Relaxed structures from a DFT study of Cl substituting for W at the coincidence interface of tetragonal WSi2(110) with Ti-terminated TiN(111)

They can include metastable forms and reference structures, such as a clean host or a free molecule. Learned potentials proposed many of the starting structures, and made any amorphous part.

A periodic cell (ClSi54W26), relaxed in r2SCAN:
81
Lattice="9.6348 0 0 0 9.6348 0 4.8174 4.8174 11.7056" pbc="T T T"
Cl 9.61 9.649 0.896
Si 4.794 1.634 1.299
Si 1.689 1.726 1.265
Si 7.899 1.727 1.265
Si 1.596 4.832 1.299
Si 4.794 4.833 1.293
Si 7.992 4.833 1.299
Si 1.689 7.938 1.264
Si 7.899 7.938 1.266
Si 4.794 8.03 1.299
Si 3.207 3.244 2.626
Si 6.382 3.244 2.626
Si 9.612 3.211 2.596
Si 3.207 6.419 2.626
Si 6.382 6.419 2.626
Si 9.612 6.452 2.597
Si 3.175 9.649 2.597
Si 6.415 9.649 2.596
Si 9.612 9.648 2.965
W 4.794 1.625 3.912
W 7.995 1.631 3.912
W 11.228 1.631 3.911
W 4.794 4.831 3.925
W 8.001 4.832 3.911
W 11.222 4.831 3.911
W 4.795 8.038 3.911
W 7.995 8.032 3.911
W 11.229 8.032 3.912
Si 3.195 3.233 5.211
Si 6.393 3.233 5.211
Si 9.611 3.235 5.196
Si 3.195 6.43 5.211
Si 6.393 6.431 5.211
Si 9.612 6.429 5.196
Si 3.197 9.649 5.196
Si 6.391 9.649 5.196
Si 9.611 9.649 5.315
Si 4.795 4.831 6.548
Si 8.007 4.831 6.525
Si 11.217 4.831 6.525
Si 4.795 8.044 6.525
Si 7.995 8.032 6.53
Si 11.229 8.032 6.531
Si 4.795 11.253 6.525
Si 7.995 11.265 6.531
Si 11.229 11.266 6.53
W 6.398 3.228 7.822
W 9.612 3.223 7.799
W 12.826 3.228 7.822
W 6.398 6.435 7.822
W 9.612 6.44 7.799
W 12.826 6.435 7.822
W 6.403 9.649 7.799
W 9.612 9.649 7.815
W 12.821 9.649 7.799
Si 4.794 4.832 9.149
Si 8.014 4.832 9.102
Si 11.21 4.832 9.102
Si 7.991 8.028 9.103
Si 11.232 8.029 9.103
Si 4.794 8.051 9.102
Si 4.794 11.247 9.102
Si 7.991 11.27 9.103
Si 11.233 11.27 9.103
Si 9.611 6.458 10.402
Si 6.421 9.649 10.402
Si 9.612 9.649 10.403
Si 12.803 9.65 10.402
Si 9.612 12.84 10.402
Si 6.372 6.41 10.462
Si 12.85 6.411 10.462
Si 6.373 12.887 10.463
Si 12.851 12.888 10.462
W 8.053 4.832 11.701
W 11.169 4.832 11.7
W 8.031 8.07 11.701
W 11.191 8.07 11.7
W 14.429 8.092 11.701
W 8.032 11.229 11.7
W 11.191 11.23 11.7
W 14.429 11.208 11.701

A periodic cell (ClSi54W26), relaxed in r2SCAN:
81
Lattice="9.6348 0 0 0 9.6348 0 4.8174 4.8174 11.7056" pbc="T T T"
W 3.237 0.011 0.009
W 6.379 0.012 0.009
W 3.206 3.215 0.009
W 6.41 3.215 0.009
W 9.626 3.208 0.01
W 3.212 6.411 0.01
W 6.404 6.412 0.011
Cl 9.625 8.758 0.435
Si 1.552 1.585 1.289
Si 4.808 1.643 1.309
Si 8.064 1.586 1.289
Si 1.603 4.799 1.295
Si 4.808 4.787 1.29
Si 8.013 4.799 1.296
Si 4.808 8.026 1.314
Si 1.852 7.978 1.386
Si 7.764 7.978 1.387
Si 3.186 3.199 2.619
Si 6.431 3.199 2.619
Si 9.626 3.225 2.628
Si 9.626 6.416 2.612
Si 3.216 9.691 2.639
Si 6.401 9.691 2.639
Si 3.238 6.371 2.655
Si 6.378 6.371 2.655
Si 9.625 9.762 2.734
W 4.808 1.623 3.927
W 11.252 1.636 3.95
W 4.808 4.813 3.924
W 8.022 4.829 3.913
W 11.23 4.829 3.913
W 4.808 8.029 3.921
W 8.021 8.037 3.888
W 11.231 8.037 3.888
W 7.999 1.636 3.95
Si 3.199 3.22 5.215
Si 6.416 3.22 5.215
Si 9.625 3.232 5.214
Si 3.203 6.431 5.211
Si 6.413 6.431 5.211
Si 9.626 6.431 5.196
Si 3.204 9.638 5.21
Si 6.412 9.639 5.209
Si 9.626 9.645 5.217
Si 4.808 4.819 6.541
Si 8.024 4.824 6.52
Si 11.227 4.824 6.52
Si 4.808 8.031 6.526
Si 8.015 8.029 6.524
Si 11.236 8.029 6.525
Si 4.808 11.238 6.526
Si 8.017 11.241 6.523
Si 11.235 11.241 6.523
W 6.426 3.212 7.805
W 12.825 3.212 7.806
W 6.412 6.418 7.814
W 9.625 6.431 7.801
W 12.839 6.418 7.814
W 6.417 9.625 7.806
W 9.626 9.627 7.81
W 12.834 9.625 7.806
W 9.626 12.844 7.805
Si 4.808 4.812 9.124
Si 8.036 4.841 9.09
Si 11.215 4.841 9.089
Si 4.808 8.021 9.106
Si 7.997 8.006 9.11
Si 11.254 8.006 9.111
Si 4.808 11.246 9.087
Si 8.031 11.218 9.083
Si 11.22 11.218 9.083
Si 6.538 12.818 10.336
Si 12.713 12.818 10.336
Si 9.626 6.446 10.418
Si 6.412 9.626 10.414
Si 9.626 9.6 10.422
Si 12.839 9.626 10.414
Si 9.626 12.832 10.405
Si 6.363 6.364 10.475
Si 12.888 6.364 10.475
W 4.808 11.187 11.657

A periodic cell (ClN27Si48Ti36W23), relaxed in r2SCAN with the first 30 atoms held:
135
Lattice="9.0291 0 0 4.4596 7.8509 0 1.1133 0.648 23.2139" pbc="T T T"
N 1.393 0.815 18.825
N 4.409 0.815 18.827
N 7.416 0.819 18.832
N 2.883 3.438 18.827
N 5.902 3.44 18.822
N 8.902 3.415 18.766
N 4.371 6.05 18.832
N 7.362 6.061 18.766
N 10.405 6.061 18.758
Ti 8.887 5.177 19.726
Ti 10.403 2.574 19.937
Ti 7.372 7.781 19.937
Ti 4.415 2.574 20.029
Ti 7.415 2.587 19.98
Ti 5.908 5.177 19.98
Ti 11.872 5.18 19.973
Ti 10.364 7.771 19.973
Ti 13.375 7.789 20.056
Si 8.938 2.495 22.19
Si 11.162 3.832 22.215
Si 6.611 3.853 22.22
Si 6.58 6.546 22.19
Si 11.195 6.52 22.194
Si 8.841 7.819 22.215
W 6.651 1.257 22.339
W 4.374 5.169 22.339
W 8.888 5.178 22.281
W 2.152 1.257 22.361
Si 4.374 2.55 22.499
Si 13.404 7.806 22.52
Si 6.666 1.261 1.335
W 8.912 2.57 1.34
Si 6.658 3.88 1.291
Si 11.162 3.876 1.335
Si 4.385 5.181 1.335
Si 8.889 5.178 1.29
W 6.632 6.487 1.341
Si 8.879 7.797 1.335
Si 2.137 1.249 1.391
W 4.415 2.575 1.368
W 11.13 6.483 1.371
Si 13.411 7.811 1.399
W 1.026 0.602 3.626
W 5.545 0.598 3.617
Si 3.292 1.921 3.632
Si 7.796 1.923 3.619
Si 5.526 3.221 3.606
Si 10.022 3.219 3.606
W 3.254 4.533 3.617
W 7.768 4.526 3.619
Si 5.519 5.837 3.619
Si 10.015 5.834 3.622
Si 7.745 7.132 3.606
Si 12.255 7.138 3.627
Si 2.143 1.252 5.867
Si 6.647 1.265 5.898
W 4.397 2.564 5.851
W 8.914 2.562 5.889
Si 6.639 3.869 5.905
Si 11.166 3.875 5.888
Si 4.378 5.162 5.898
Si 8.867 5.166 5.891
W 6.626 6.492 5.889
W 11.135 6.486 5.883
Si 8.88 7.802 5.888
Si 13.408 7.809 5.892
Si 3.317 1.936 8.02
W 5.545 0.601 8.149
W 3.257 4.532 8.149
Si 10.012 5.832 8.118
Si 12.241 7.129 8.075
W 1.053 0.618 8.165
Si 7.774 1.921 8.165
Si 10.072 3.198 8.209
W 7.731 4.504 8.157
Si 5.506 5.818 8.165
Si 7.751 7.185 8.209
Si 5.458 3.182 8.432
Si 8.868 5.167 10.226
Si 13.245 7.715 10.154
W 8.897 2.578 10.394
W 6.633 6.47 10.393
W 11.119 6.477 10.355
Si 6.668 1.197 10.562
Si 6.625 3.861 10.583
Si 11.008 4.02 10.585
Si 4.33 5.214 10.563
Si 8.928 7.593 10.584
Cl 3.65 2.128 10.73
Si 1.671 0.977 10.789
Ti 8.872 5.169 12.712
Ti 13.399 7.804 12.674
Ti 4.466 2.606 12.845
Ti 7.38 2.561 12.774
Ti 10.403 2.579 12.828
Ti 5.868 5.16 12.774
Ti 11.909 5.183 12.812
Ti 7.376 7.78 12.829
Ti 10.384 7.803 12.813
N 2.916 1.702 13.912
N 8.915 1.692 13.933
N 7.39 4.306 13.923
N 10.407 4.324 13.938
N 5.871 6.923 13.934
N 8.896 6.921 13.937
N 11.903 6.933 13.92
N 5.906 1.694 13.958
N 4.385 4.306 13.959
Ti 1.406 0.823 15.136
Ti 4.399 0.827 15.137
Ti 7.421 0.819 15.13
Ti 2.887 3.423 15.137
Ti 8.903 3.45 15.094
Ti 7.393 6.045 15.094
Ti 4.373 6.055 15.131
Ti 10.389 6.052 15.113
Ti 5.91 3.445 15.157
N 8.891 5.179 16.338
N 4.401 2.566 16.399
N 7.409 2.551 16.37
N 10.415 2.551 16.368
N 5.873 5.189 16.37
N 11.916 5.19 16.37
N 7.359 7.803 16.369
N 10.394 7.804 16.37
N 13.389 7.798 16.369
Ti 2.908 1.697 17.65
Ti 8.92 1.694 17.607
Ti 7.373 4.296 17.576
Ti 10.425 4.3 17.574
Ti 5.874 6.926 17.607
Ti 8.884 6.948 17.574
Ti 11.887 6.923 17.624
Ti 5.901 1.69 17.657
Ti 4.38 4.303 17.657

A periodic cell (ClN27Si48Ti36W23), relaxed in r2SCAN with the first 30 atoms held:
135
Lattice="9.0291 0 0 4.4596 7.8509 0 1.1133 0.648 23.2139" pbc="T T T"
N 1.393 0.815 18.825
N 4.409 0.815 18.827
N 7.416 0.819 18.832
N 2.883 3.438 18.827
N 5.902 3.44 18.822
N 8.902 3.415 18.766
N 4.371 6.05 18.832
N 7.362 6.061 18.766
N 10.405 6.061 18.758
Ti 8.887 5.177 19.726
Ti 10.403 2.574 19.937
Ti 7.372 7.781 19.937
Ti 4.415 2.574 20.029
Ti 7.415 2.587 19.98
Ti 5.908 5.177 19.98
Ti 11.872 5.18 19.973
Ti 10.364 7.771 19.973
Ti 13.375 7.789 20.056
Si 8.938 2.495 22.19
Si 11.162 3.832 22.215
Si 6.611 3.853 22.22
Si 6.58 6.546 22.19
Si 11.195 6.52 22.194
Si 8.841 7.819 22.215
W 6.651 1.257 22.339
W 4.374 5.169 22.339
W 8.888 5.178 22.281
W 2.152 1.257 22.361
Si 4.374 2.55 22.499
Si 13.404 7.806 22.52
Si 6.666 1.269 1.334
W 8.914 2.578 1.339
Si 6.659 3.888 1.292
Si 11.164 3.885 1.335
Si 4.386 5.188 1.332
Si 8.891 5.187 1.288
W 6.633 6.496 1.342
Si 8.88 7.806 1.333
Si 2.138 1.257 1.392
W 4.416 2.583 1.369
W 11.132 6.491 1.372
Si 13.414 7.821 1.398
W 1.028 0.624 3.63
W 5.543 0.617 3.621
Si 3.292 1.935 3.625
Si 7.799 1.939 3.611
Si 5.521 3.234 3.623
Si 10.027 3.234 3.61
W 3.26 4.546 3.623
W 7.774 4.539 3.609
Si 5.521 5.853 3.61
Si 10.021 5.853 3.616
Si 7.744 7.149 3.615
Si 12.26 7.154 3.619
Si 2.156 1.277 5.883
Si 6.651 1.277 5.883
W 4.403 2.585 5.886
W 8.917 2.588 5.902
Si 6.648 3.906 5.868
Si 11.185 3.901 5.889
Si 4.385 5.203 5.918
Si 8.881 5.2 5.857
W 6.632 6.515 5.879
W 11.145 6.515 5.872
Si 8.877 7.829 5.908
Si 13.407 7.821 5.885
W 1.041 0.644 8.142
Si 5.506 3.249 8.15
W 7.76 4.537 8.123
Si 10.031 5.891 8.079
Si 12.25 7.166 8.116
W 5.52 0.623 8.177
Si 3.279 1.945 8.211
Si 7.778 1.922 8.173
Si 10.058 3.248 8.156
W 3.273 4.564 8.167
Si 7.721 7.145 8.182
Si 5.549 5.889 8.28
Si 9.09 5.051 10.147
Si 13.458 7.743 10.224
W 11.087 6.491 10.348
W 8.928 2.587 10.381
W 4.422 2.673 10.412
Si 6.663 3.704 10.361
Si 2.111 1.241 10.499
Si 11.212 3.9 10.54
Si 4.298 5.313 10.537
Si 9.011 8.023 10.544
Si 6.799 1.166 10.582
Cl 7.169 6.136 11.298
Ti 5.797 4.959 12.72
Ti 8.916 5.144 12.742
Ti 13.37 7.813 12.698
Ti 7.467 7.942 12.712
Ti 7.39 2.557 12.764
Ti 10.44 2.555 12.771
Ti 11.91 5.152 12.802
Ti 10.396 7.804 12.812
Ti 4.415 2.528 13.004
N 8.926 1.69 13.916
N 7.389 4.295 13.91
N 10.414 4.288 13.925
N 5.864 6.92 13.852
N 8.887 6.917 13.909
N 11.897 6.905 13.924
N 2.877 1.698 13.996
N 5.939 1.666 13.974
N 4.349 4.297 13.995
Ti 7.356 6.061 15.04
Ti 1.409 0.825 15.127
Ti 7.427 0.805 15.128
Ti 8.901 3.436 15.086
Ti 4.361 6.033 15.135
Ti 10.383 6.033 15.101
Ti 4.401 0.786 15.175
Ti 2.87 3.428 15.159
Ti 5.914 3.435 15.171
N 8.883 5.177 16.326
N 7.414 2.543 16.372
N 10.402 2.542 16.373
N 4.402 2.558 16.417
N 5.876 5.188 16.359
N 11.911 5.192 16.374
N 7.35 7.788 16.361
N 10.398 7.794 16.372
N 13.393 7.787 16.364
Ti 2.904 1.692 17.649
Ti 8.915 1.689 17.609
Ti 7.375 4.301 17.57
Ti 10.422 4.299 17.574
Ti 5.877 6.922 17.599
Ti 8.88 6.937 17.568
Ti 11.884 6.923 17.618
Ti 5.901 1.69 17.665
Ti 4.381 4.302 17.66

A periodic cell (ClN27Si48Ti36W23), relaxed in r2SCAN with the first 30 atoms held:
135
Lattice="9.0291 0 0 4.4596 7.8509 0 1.1133 0.648 23.2139" pbc="T T T"
N 1.393 0.815 18.825
N 4.409 0.815 18.827
N 7.416 0.819 18.832
N 2.883 3.438 18.827
N 5.902 3.44 18.822
N 8.902 3.415 18.766
N 4.371 6.05 18.832
N 7.362 6.061 18.766
N 10.405 6.061 18.758
Ti 8.887 5.177 19.726
Ti 10.403 2.574 19.937
Ti 7.372 7.781 19.937
Ti 4.415 2.574 20.029
Ti 7.415 2.587 19.98
Ti 5.908 5.177 19.98
Ti 11.872 5.18 19.973
Ti 10.364 7.771 19.973
Ti 13.375 7.789 20.056
Si 8.938 2.495 22.19
Si 11.162 3.832 22.215
Si 6.611 3.853 22.22
Si 6.58 6.546 22.19
Si 11.195 6.52 22.194
Si 8.841 7.819 22.215
W 6.651 1.257 22.339
W 4.374 5.169 22.339
W 8.888 5.178 22.281
W 2.152 1.257 22.361
Si 4.374 2.55 22.499
Si 13.404 7.806 22.52
Si 6.649 1.276 1.331
W 8.896 2.584 1.337
Si 6.642 3.896 1.292
Si 11.145 3.891 1.331
Si 4.369 5.196 1.332
Si 8.875 5.196 1.287
W 6.617 6.503 1.338
Si 8.864 7.814 1.333
Si 2.12 1.264 1.392
W 4.399 2.59 1.368
W 11.115 6.498 1.372
Si 13.396 7.827 1.399
W 0.995 0.632 3.628
W 5.508 0.636 3.615
Si 3.257 1.95 3.627
Si 7.763 1.95 3.602
Si 5.488 3.248 3.62
Si 9.991 3.248 3.601
W 3.227 4.556 3.617
W 7.74 4.558 3.608
Si 5.487 5.869 3.606
Si 9.989 5.869 3.624
Si 7.715 7.164 3.605
Si 12.223 7.169 3.629
Si 2.1 1.296 5.877
Si 6.604 1.293 5.888
W 4.353 2.604 5.898
W 8.862 2.601 5.866
Si 6.603 3.92 5.858
Si 11.123 3.926 5.875
Si 4.323 5.226 5.879
Si 8.843 5.226 5.887
W 6.584 6.539 5.875
W 11.088 6.542 5.875
Si 13.343 7.843 5.912
Si 8.841 7.851 5.888
W 0.975 0.664 8.14
Si 9.946 3.268 8.093
W 3.184 4.599 8.13
W 7.689 4.573 8.097
Si 5.453 5.912 8.148
W 5.471 0.68 8.201
Si 3.199 1.982 8.188
Si 7.72 1.959 8.153
Si 5.453 3.304 8.181
Si 9.994 5.918 8.183
Si 7.705 7.206 8.155
Si 12.145 7.165 8.225
Si 8.71 5.169 10.208
Si 13.27 7.862 10.229
Si 11.056 3.757 10.3
W 8.835 2.637 10.357
W 4.259 2.804 10.395
W 6.638 6.566 10.367
Si 6.575 3.932 10.508
Si 4.391 5.388 10.486
Si 1.976 1.244 10.574
Si 6.533 1.331 10.561
Si 8.783 8.133 10.551
Cl 10.718 6.202 11.251
Ti 8.901 5.158 12.73
Ti 13.488 7.801 12.702
Ti 7.422 2.562 12.779
Ti 10.468 2.569 12.771
Ti 11.996 5.042 12.793
Ti 5.894 5.157 12.767
Ti 7.383 7.809 12.787
Ti 10.378 7.831 12.842
Ti 4.448 2.499 12.948
N 8.941 1.69 13.914
N 7.406 4.296 13.917
N 10.424 4.295 13.923
N 5.905 6.901 13.924
N 8.889 6.908 13.929
N 11.954 6.911 13.892
N 2.908 1.669 13.965
N 5.963 1.677 13.983
N 4.44 4.277 13.964
Ti 1.411 0.81 15.121
Ti 7.443 0.813 15.133
Ti 8.929 3.432 15.087
Ti 4.39 6.033 15.133
Ti 7.408 6.037 15.093
Ti 10.43 6.036 15.092
Ti 4.434 0.794 15.174
Ti 2.899 3.423 15.154
Ti 5.928 3.423 15.157
N 8.906 5.172 16.332
N 7.434 2.541 16.372
N 10.423 2.543 16.369
N 4.413 2.553 16.409
N 5.89 5.184 16.37
N 11.927 5.18 16.369
N 7.366 7.792 16.371
N 10.412 7.787 16.369
N 13.403 7.785 16.37
Ti 8.927 1.688 17.612
Ti 7.381 4.293 17.573
Ti 10.427 4.301 17.573
Ti 5.88 6.923 17.611
Ti 8.892 6.938 17.575
Ti 11.891 6.918 17.615
Ti 2.912 1.693 17.65
Ti 5.91 1.687 17.659
Ti 4.388 4.3 17.656

A periodic cell (ClN27Si48Ti36W23), relaxed in r2SCAN with the first 30 atoms held:
135
Lattice="9.0291 0 0 4.4596 7.8509 0 1.1133 0.648 23.2139" pbc="T T T"
N 1.393 0.815 18.825
N 4.409 0.815 18.827
N 7.416 0.819 18.832
N 2.883 3.438 18.827
N 5.902 3.44 18.822
N 8.902 3.415 18.766
N 4.371 6.05 18.832
N 7.362 6.061 18.766
N 10.405 6.061 18.758
Ti 8.887 5.177 19.726
Ti 10.403 2.574 19.937
Ti 7.372 7.781 19.937
Ti 4.415 2.574 20.029
Ti 7.415 2.587 19.98
Ti 5.908 5.177 19.98
Ti 11.872 5.18 19.973
Ti 10.364 7.771 19.973
Ti 13.375 7.789 20.056
Si 8.938 2.495 22.19
Si 11.162 3.832 22.215
Si 6.611 3.853 22.22
Si 6.58 6.546 22.19
Si 11.195 6.52 22.194
Si 8.841 7.819 22.215
W 6.651 1.257 22.339
W 4.374 5.169 22.339
W 8.888 5.178 22.281
W 2.152 1.257 22.361
Si 4.374 2.55 22.499
Si 13.404 7.806 22.52
Si 6.667 1.261 1.331
W 8.912 2.573 1.332
Si 6.66 3.881 1.291
Si 11.163 3.878 1.329
Si 4.385 5.18 1.331
Si 8.892 5.179 1.289
W 6.635 6.485 1.332
Si 8.882 7.797 1.329
Si 2.137 1.248 1.381
W 4.419 2.576 1.364
W 11.132 6.484 1.371
Si 13.412 7.811 1.385
W 1.025 0.601 3.587
W 5.542 0.602 3.614
Si 3.302 1.926 3.599
Si 7.797 1.919 3.599
Si 5.529 3.222 3.621
Si 10.028 3.226 3.598
W 3.258 4.528 3.614
W 7.773 4.528 3.62
Si 5.516 5.838 3.599
Si 10.028 5.841 3.621
Si 7.755 7.132 3.598
Si 12.264 7.142 3.634
Si 2.143 1.251 5.745
Si 6.664 1.262 5.884
W 4.409 2.57 5.878
W 8.903 2.587 5.859
Si 6.653 3.876 5.884
Si 11.179 3.852 5.907
Si 4.386 5.176 5.884
Si 8.904 5.186 5.872
W 6.643 6.468 5.859
W 11.162 6.501 5.881
Si 8.868 7.823 5.907
Si 13.439 7.826 5.915
Cl 1.837 1.072 8.058
W 7.788 4.536 8.148
Si 10.082 5.872 8.127
Si 12.286 7.154 8.103
W 5.592 0.621 8.169
Si 7.888 1.886 8.175
Si 3.617 2.108 8.241
Si 5.646 3.289 8.248
Si 9.983 3.338 8.195
W 3.299 4.56 8.168
Si 5.533 5.932 8.175
Si 7.831 7.037 8.195
Si 13.501 7.861 10.034
Si 8.955 5.215 10.253
W 8.933 2.596 10.42
W 6.667 6.49 10.42
W 11.161 6.498 10.367
W 4.447 2.59 10.477
Si 6.704 3.906 10.526
Si 11.181 3.886 10.54
Si 8.898 7.806 10.539
Si 6.764 1.181 10.575
Si 4.365 5.302 10.575
Si 2.039 1.191 10.768
Ti 13.396 7.802 12.627
Ti 8.871 5.169 12.717
Ti 7.37 2.567 12.763
Ti 10.429 2.569 12.829
Ti 5.869 5.148 12.763
Ti 11.916 5.177 12.807
Ti 7.382 7.806 12.829
Ti 10.382 7.812 12.806
Ti 4.39 2.561 13.024
N 8.911 1.688 13.915
N 7.383 4.302 13.928
N 10.405 4.321 13.931
N 5.865 6.922 13.915
N 8.892 6.92 13.931
N 11.899 6.93 13.904
N 2.877 1.679 14.003
N 5.924 1.68 13.978
N 4.383 4.329 13.978
Ti 1.396 0.818 15.142
Ti 7.421 0.819 15.128
Ti 8.901 3.445 15.089
Ti 7.388 6.045 15.088
Ti 4.372 6.055 15.129
Ti 10.386 6.05 15.095
Ti 4.404 0.8 15.18
Ti 2.867 3.441 15.181
Ti 5.91 3.445 15.169
N 8.889 5.179 16.337
N 7.412 2.548 16.372
N 10.404 2.548 16.378
N 4.4 2.566 16.416
N 5.872 5.193 16.373
N 11.914 5.198 16.375
N 7.35 7.795 16.378
N 10.4 7.799 16.375
N 13.384 7.795 16.374
Ti 8.919 1.693 17.611
Ti 7.371 4.295 17.576
Ti 10.422 4.303 17.577
Ti 5.872 6.925 17.61
Ti 8.884 6.944 17.578
Ti 11.885 6.922 17.618
Ti 2.904 1.695 17.657
Ti 5.902 1.69 17.664
Ti 4.382 4.304 17.665

A periodic cell (ClN27Si48Ti36W23), relaxed in r2SCAN with the first 30 atoms held:
135
Lattice="9.0291 0 0 4.4596 7.8509 0 1.1133 0.648 23.2139" pbc="T T T"
N 1.393 0.815 18.825
N 4.409 0.815 18.827
N 7.416 0.819 18.832
N 2.883 3.438 18.827
N 5.902 3.44 18.822
N 8.902 3.415 18.766
N 4.371 6.05 18.832
N 7.362 6.061 18.766
N 10.405 6.061 18.758
Ti 8.887 5.177 19.726
Ti 10.403 2.574 19.937
Ti 7.372 7.781 19.937
Ti 4.415 2.574 20.029
Ti 7.415 2.587 19.98
Ti 5.908 5.177 19.98
Ti 11.872 5.18 19.973
Ti 10.364 7.771 19.973
Ti 13.375 7.789 20.056
Si 8.938 2.495 22.19
Si 11.162 3.832 22.215
Si 6.611 3.853 22.22
Si 6.58 6.546 22.19
Si 11.195 6.52 22.194
Si 8.841 7.819 22.215
W 6.651 1.257 22.339
W 4.374 5.169 22.339
W 8.888 5.178 22.281
W 2.152 1.257 22.361
Si 4.374 2.55 22.499
Si 13.404 7.806 22.52
Si 6.674 1.256 1.325
W 8.92 2.565 1.337
Si 6.666 3.876 1.282
Si 11.168 3.873 1.326
Si 4.392 5.178 1.324
Si 8.899 5.176 1.28
W 6.64 6.484 1.337
Si 8.887 7.792 1.326
Si 2.142 1.243 1.381
W 4.422 2.572 1.362
W 11.138 6.477 1.368
Si 13.419 7.806 1.39
W 1.04 0.594 3.62
W 5.559 0.589 3.605
Si 3.303 1.91 3.594
Si 7.814 1.914 3.6
Si 5.539 3.212 3.589
Si 10.036 3.213 3.594
W 3.268 4.525 3.611
W 7.787 4.52 3.604
Si 5.533 5.831 3.598
Si 10.031 5.828 3.612
Si 7.759 7.123 3.598
Si 12.27 7.13 3.614
Si 2.157 1.237 5.838
W 4.433 2.536 5.823
Si 6.68 3.87 5.845
Si 6.68 1.244 5.866
W 8.937 2.555 5.879
Si 11.189 3.868 5.875
Si 4.396 5.163 5.875
Si 8.889 5.157 5.876
W 6.647 6.476 5.878
W 11.151 6.493 5.881
Si 8.899 7.791 5.868
Si 13.432 7.799 5.889
Si 3.321 1.857 7.988
Si 5.559 3.176 8.025
W 1.091 0.608 8.144
W 3.284 4.509 8.056
Si 10.052 5.815 8.097
Si 12.281 7.102 8.082
W 5.559 0.599 8.173
Si 7.807 1.907 8.171
Si 10.083 3.204 8.192
W 7.747 4.484 8.154
Si 5.513 5.798 8.201
Si 7.768 7.144 8.181
Si 13.275 7.86 10.144
Cl 3.828 2.975 10.231
Si 8.909 5.279 10.185
W 11.162 6.455 10.319
W 8.926 2.581 10.389
W 6.648 6.504 10.392
Si 6.659 1.2 10.573
Si 8.954 7.757 10.573
Si 1.804 1.07 10.847
Si 6.889 4.025 10.752
Si 10.884 4.051 10.855
Si 4.378 5.605 10.888
Ti 4.37 2.585 12.743
Ti 8.84 5.14 12.709
Ti 13.418 7.806 12.683
Ti 7.365 2.555 12.798
Ti 7.392 7.837 12.809
Ti 10.366 7.827 12.826
Ti 10.405 2.568 12.88
Ti 5.867 5.175 12.853
Ti 11.902 5.196 12.902
N 5.868 1.712 13.931
N 8.881 6.924 13.927
N 2.915 1.712 13.968
N 8.898 1.684 13.953
N 4.377 4.295 13.972
N 7.385 4.295 13.971
N 10.381 4.319 13.989
N 5.867 6.941 13.951
N 11.892 6.951 13.95
Ti 1.39 0.819 15.139
Ti 4.403 0.834 15.145
Ti 7.412 0.818 15.139
Ti 5.876 3.427 15.137
Ti 8.888 3.453 15.13
Ti 7.397 6.061 15.108
Ti 10.36 6.057 15.128
Ti 2.889 3.433 15.16
Ti 4.356 6.07 15.163
N 8.88 5.184 16.349
N 10.41 2.55 16.382
N 4.396 2.566 16.407
N 7.395 2.552 16.379
N 5.869 5.189 16.373
N 11.911 5.194 16.383
N 7.355 7.806 16.372
N 10.384 7.809 16.375
N 13.383 7.803 16.379
Ti 2.905 1.695 17.648
Ti 8.916 1.69 17.618
Ti 7.369 4.299 17.577
Ti 10.423 4.303 17.579
Ti 5.872 6.927 17.619
Ti 8.881 6.947 17.577
Ti 11.884 6.927 17.624
Ti 5.899 1.693 17.66
Ti 4.382 4.303 17.665
